Relaxed crystal structures

Y2Pd2In (P4/mbm), relaxed in PBE:
{"group": "P4/mbm", "cell": {"a": 7.752, "c": 3.724}, "sites": [["Y", "4h", 0.1736, 0.6736, 0.5], ["Pd", "4g", 0.3721, 0.8721, 0], ["In", "2a", 0, 0, 0]]}

Y2AuIn (Fm-3m), relaxed in PBE:
{"group": "Fm-3m", "cell": {"a": 7.399}, "sites": [["Y", "8c", 0.25, 0.25, 0.25], ["Au", "4a", 0, 0, 0], ["In", "4b", 0.5, 0.5, 0.5]]}

Y2AuIn (P4/mmm), relaxed in PBE:
{"group": "P4/mmm", "cell": {"a": 3.619, "c": 7.691}, "sites": [["Y", "2h", 0.5, 0.5, 0.2314], ["Au", "1a", 0, 0, 0], ["In", "1b", 0, 0, 0.5]]}

Y2Rh2In (P4/mbm), relaxed in PBE:
{"group": "P4/mbm", "cell": {"a": 7.481, "c": 3.834}, "sites": [["Y", "4h", 0.1689, 0.6689, 0.5], ["Rh", "4g", 0.3666, 0.8666, 0], ["In", "2a", 0, 0, 0]]}

Y4In3Sn (Im-3m), relaxed in PBE:
{"group": "Im-3m", "cell": {"a": 7.548}, "sites": [["Y", "8c", 0.25, 0.25, 0.25], ["In", "6b", 0, 0.5, 0.5], ["Sn", "2a", 0, 0, 0]]}

Y3ZrIn4 (Im-3m), relaxed in PBE:
{"group": "Im-3m", "cell": {"a": 7.426}, "sites": [["In", "8c", 0.25, 0.25, 0.25], ["Y", "6b", 0, 0.5, 0.5], ["Zr", "2a", 0, 0, 0]]}

Y3ScIn4 (Im-3m), relaxed in PBE:
{"group": "Im-3m", "cell": {"a": 7.442}, "sites": [["In", "8c", 0.25, 0.25, 0.25], ["Y", "6b", 0, 0.5, 0.5], ["Sc", "2a", 0, 0, 0]]}

Y2Pt2In (P4/mbm), relaxed in PBE:
{"group": "P4/mbm", "cell": {"a": 7.79, "c": 3.683}, "sites": [["Y", "4h", 0.17, 0.67, 0.5], ["Pt", "4g", 0.37, 0.87, 0], ["In", "2a", 0, 0, 0]]}

Y2Ir2In (P4/mbm), relaxed in PBE:
{"group": "P4/mbm", "cell": {"a": 7.436, "c": 3.937}, "sites": [["Y", "4h", 0.1747, 0.6747, 0.5], ["Ir", "4g", 0.3742, 0.8742, 0], ["In", "2a", 0, 0, 0]]}

Y2ScIn3 (P-3m1), relaxed in PBE:
{"group": "P-3m1", "cell": {"a": 5.231, "c": 6.43}, "sites": [["Sc", "1a", 0, 0, 0], ["Y", "2d", "1/3", "2/3", 0.6731], ["In", "2d", "1/3", "2/3", 0.1638], ["In", "1b", 0, 0, 0.5]]}

LaY2In3 (P-3m1), relaxed in PBE:
{"group": "P-3m1", "cell": {"a": 5.426, "c": 6.649}, "sites": [["La", "1a", 0, 0, 0], ["Y", "2d", "1/3", "2/3", 0.6559], ["In", "2d", "1/3", "2/3", 0.1682], ["In", "1b", 0, 0, 0.5]]}

Y2Ni2In (Cmmm), relaxed in PBE:
{"group": "Cmmm", "cell": {"a": 3.904, "b": 14.288, "c": 3.709}, "sites": [["Y", "4j", 0, 0.3623, 0.5], ["Ni", "4i", 0, 0.1998, 0], ["In", "2a", 0, 0, 0]]}

Y2ScIn3 (P4/mmm), relaxed in PBE:
{"group": "P4/mmm", "cell": {"a": 3.672, "c": 11.269}, "sites": [["Sc", "1a", 0, 0, 0], ["Y", "2g", 0, 0, 0.3254], ["In", "2h", 0.5, 0.5, 0.1504], ["In", "1d", 0.5, 0.5, 0.5]]}
